Relaxed structures from a DFT study of these cases:
- an O vacancy near the interface of amorphous Al2O3 on amorphous InGaZn4O7
- an O vacancy with added F near the interface of amorphous Al2O3 on amorphous InGaZn4O7

They can include metastable forms and reference structures, such as a clean host or a free molecule. Learned potentials proposed many of the starting structures, and made any amorphous part.

A periodic cell (Al52FGa11In11O154Zn44, charge +1), relaxed in HSE06:
273
Lattice="11 0 0 0 11 0 0 0 25.5228" pbc="T T T"
Al 3.626 1.347 0.034
Zn 3.58 4.393 0.036
Zn 0.562 1.344 0.172
O 5.527 3.892 0.159
O 8.566 7.761 0.168
Al 10.697 4.59 0.329
Zn 2.251 6.973 0.351
Zn 10.524 7.908 0.407
Zn 5.1 8.639 0.364
Ga 6.647 0.501 0.5
O 7.007 9.732 0.568
In 7.579 5.829 0.654
O 3.21 8.843 0.764
Zn 8.62 2.305 1.403
O 3.004 5.616 1.419
O 6.021 7.204 1.418
O 3.969 1.861 1.692
O 10.436 1.564 1.813
O 6.874 1.365 2.105
O 7.775 3.991 2.05
O 10.874 4.482 2.113
O 0.877 7.605 2.087
In 7.75 8.454 2.104
In 5.728 3.2 2.252
Zn 4.468 6.529 2.37
Zn 1.371 5.702 2.56
O 8.678 6.597 2.557
Zn 2.372 8.901 2.591
Zn 10.691 10.903 2.765
O 9.537 9.357 2.949
Ga 3.067 0.969 3.044
O 1.679 10.691 3.033
Zn 0.337 2.797 3.149
O 4.871 4.874 3.294
Zn 10.486 7.684 3.51
In 8.941 4.825 3.629
O 3.798 7.921 3.614
O 6.963 9.59 3.628
O 2.18 2.444 3.799
O 4.396 0.019 3.865
Zn 6.308 0.655 3.861
O 5.547 2.55 4.356
O 1.958 5.463 4.441
Zn 5.294 8.952 4.421
In 3.446 3.859 4.621
Ga 8.64 10.003 4.595
O 10.209 3.405 4.679
O 10.272 0.161 4.77
Zn 5.765 5.704 4.811
O 0.925 8.4 4.853
O 9.959 6.323 5.03
Zn 2.602 7.313 5.058
Zn 1.056 10.355 5.067
O 7.585 5.011 5.277
O 7.67 0.418 5.363
O 6.344 7.358 5.532
In 0.385 4.831 5.728
Zn 4.237 0.436 5.757
O 8.907 8.639 5.813
Zn 9.4 1.529 5.933
Ga 8.121 6.857 5.894
O 4.636 4.645 6.079
O 2.371 0.188 6.222
In 6.434 3.223 6.179
O 5.113 9.724 6.203
In 10.752 7.949 6.563
O 1.78 3.568 6.678
O 3.212 7.718 6.844
Zn 6.63 10.803 6.922
O 5.356 1.456 7.029
Zn 1.487 1.647 7.031
O 8.172 2.459 7.145
Zn 5.241 8.068 7.156
O 0.543 6.156 7.416
Zn 2.71 9.575 7.476
O 10.672 1.443 7.604
O 0.729 9.356 7.639
O 8.689 6.88 7.732
Zn 4.664 5.113 7.97
O 6.233 4.039 8.202
Zn 2.287 6.796 8.25
Zn 9.679 2.853 8.54
Ga 1.949 3.83 8.525
O 5.596 6.772 8.517
O 6.803 9.784 8.54
Zn 4.211 1.178 8.577
Zn 0.002 10.809 8.648
Zn 6.959 2.34 8.782
Zn 7.295 5.627 8.808
O 2.541 2.121 8.906
Zn 10.24 5.706 8.934
O 3.821 10.299 8.916
O 3.099 5.113 9.114
In 8.293 8.507 9.071
O 0.375 3.992 9.428
O 8.767 4.471 9.351
O 9.473 10.088 9.734
O 2.441 7.692 9.905
O 5.64 1.438 9.959
O 8.536 2.034 10.071
Zn 5.718 10.31 10.146
O 1.165 10.958 10.239
O 10.501 7.046 10.303
O 7.527 7.127 10.427
Zn 5.493 7.334 10.354
In 2.846 9.619 10.672
Ga 8.574 0.369 10.833
In 2.104 1.692 10.968
Ga 8.393 3.65 11.084
Ga 1.134 7.243 11.082
Zn 3.464 5.111 11.224
O 4.786 8.896 11.258
Ga 5.367 2.5 11.414
O 6.596 3.891 11.418
Zn 0.372 4.403 11.386
Zn 10.794 9.945 11.37
O 3.674 3.189 11.545
O 7.114 10.587 11.523
Zn 9.025 6.945 11.686
O 3.428 0.32 11.839
O 9.545 4.868 11.876
O 4.932 6.19 11.91
O 1.212 8.807 12.037
O 9.84 0.417 12.143
O 1.706 5.743 12.071
O 0.715 2.661 12.168
Zn 6.53 5.431 12.639
O 9.408 8.639 12.634
O 8.401 2.494 12.939
Zn 4.71 7.885 12.971
Zn 7.726 9.493 12.958
Ga 10.184 1.959 13.119
O 5.515 1.684 13.218
Al 3.999 0.509 13.452
O 7.982 6.261 13.624
Zn 0.032 8.596 13.676
Zn 9.629 5.273 13.812
O 3.007 7.53 13.888
Ga 7.213 1.678 14.039
Al 1.984 6.066 14.015
Zn 4.246 3.176 14.127
O 6.397 8.418 14.105
Zn 1.517 2.705 14.159
O 2.733 4.427 14.237
O 0.195 6.684 14.194
O 3.092 1.608 14.368
O 10.537 3.74 14.391
F 6.094 4.362 14.36
O 4.222 9.976 14.362
O 0.143 1.243 14.453
O 7.229 10.79 14.573
O 1.238 9.628 14.855
Al 7.577 7.338 14.991
Al 2.845 8.896 14.976
Al 5.793 9.809 15.265
Al 0.358 10.997 15.581
O 7.807 1.855 15.824
O 1.761 6.005 15.945
O 9.078 7.793 15.856
O 4.295 5.71 16.028
Al 0.14 6.739 16.02
O 9.7 10.389 15.99
Al 8.137 0.156 16.107
O 4.694 3.26 16.103
Al 10.756 3.792 16.11
Al 2.892 4.503 16.136
Al 5.861 4.843 16.121
O 6.727 6.453 16.215
O 1.485 3.271 16.262
O 5.368 0.187 16.549
O 10.103 5.428 16.585
O 3.192 8.404 16.616
O 6.467 8.969 16.683
O 7.401 4.214 16.955
Al 9.742 8.937 17.007
O 0.891 0.555 17.077
Al 4.875 1.817 17.107
O 0.344 8.185 17.078
O 9.839 2.921 17.258
Al 1.63 2.009 17.525
Al 7.97 2.587 17.526
Al 3.537 6.498 17.452
Al 8.595 5.357 17.578
O 7.734 0.002 17.811
Al 6.435 7.479 17.787
O 3.309 1.548 17.914
O 3.057 4.729 17.923
Al 1.925 8.646 17.859
Al 6.083 10.269 18.007
O 6.184 2.381 18.209
O 5.058 6.534 18.435
O 7.805 6.614 18.545
O 2.437 7.194 18.646
O 9.493 9.433 18.688
O 2.236 10.05 18.836
O 1.106 2.941 18.924
O 5.93 8.818 19.045
O 8.801 1.909 19.086
Al 10.211 3.075 19.114
O 9.176 4.581 19.124
Al 3.34 0.366 19.246
O 5.103 0.162 19.329
Al 8.956 0.151 19.276
Al 2.512 4.183 19.485
Al 5.752 3.112 19.736
O 3.952 3.115 20.097
O 6.469 4.706 20.065
O 1.148 5.29 20.077
Al 5.205 5.939 20.093
O 0.745 8.42 20.135
Al 10.018 8.515 20.082
Al 8.185 5.64 20.166
O 10.678 0.258 20.267
Al 2.039 6.955 20.348
Al 1.194 10.156 20.42
O 9.327 7.014 20.472
O 3.582 5.585 20.638
Al 5.036 8.652 20.572
O 7.761 10.807 20.575
O 2.452 0.439 20.782
Al 6.117 0.362 20.889
O 10.549 3.025 20.946
O 3.314 8.338 20.98
O 5.909 2.085 21.156
O 5.868 7.176 21.184
Al 0.586 4.356 21.43
Al 10.755 1.427 21.679
O 9.539 9.198 21.658
O 5.297 9.994 21.655
Al 4.249 2.645 21.848
O 2.208 3.756 22.043
O 8.383 5.558 22.03
O 1.844 6.638 22.14
Al 9.035 7.302 22.199
Al 8.415 10.489 22.239
O 0.959 10.084 22.351
O 9.242 1.132 22.528
Al 3.296 5.34 22.51
Al 2.358 0.327 22.575
Al 2.987 8.072 22.748
O 3.966 1.154 22.765
O 4.723 4.09 22.815
O 1.077 1.621 22.937
O 6.839 0.332 22.982
O 10.797 4.816 22.96
O 7.64 7.946 23.006
Al 5.984 7.226 23.083
O 4.223 6.832 23.155
Al 8.966 4.588 23.341
O 10.447 7.497 23.273
O 7.566 3.388 23.397
Al 10.626 9.315 23.364
Al 5.07 10.568 23.384
Al 7.902 1.667 23.544
O 3.263 9.853 23.48
Al 0.828 6.357 23.65
Al 1.658 3.271 23.772
O 8.971 9.952 23.899
Al 6.052 4.224 23.997
O 2.289 5.093 24.083
O 5.76 8.874 24.082
O 6.545 5.886 24.209
O 1.946 7.874 24.212
Al 7.706 8.894 24.552
O 3.024 2.738 24.762
Al 2.127 9.577 24.995
O 5.053 0.413 25.077
O 0.401 3.171 25.09
O 9.085 4.748 25.12
O 0.307 9.543 25.073
O 8.013 1.477 25.265
O 0.355 6.156 25.416
O 2.182 0.322 25.504
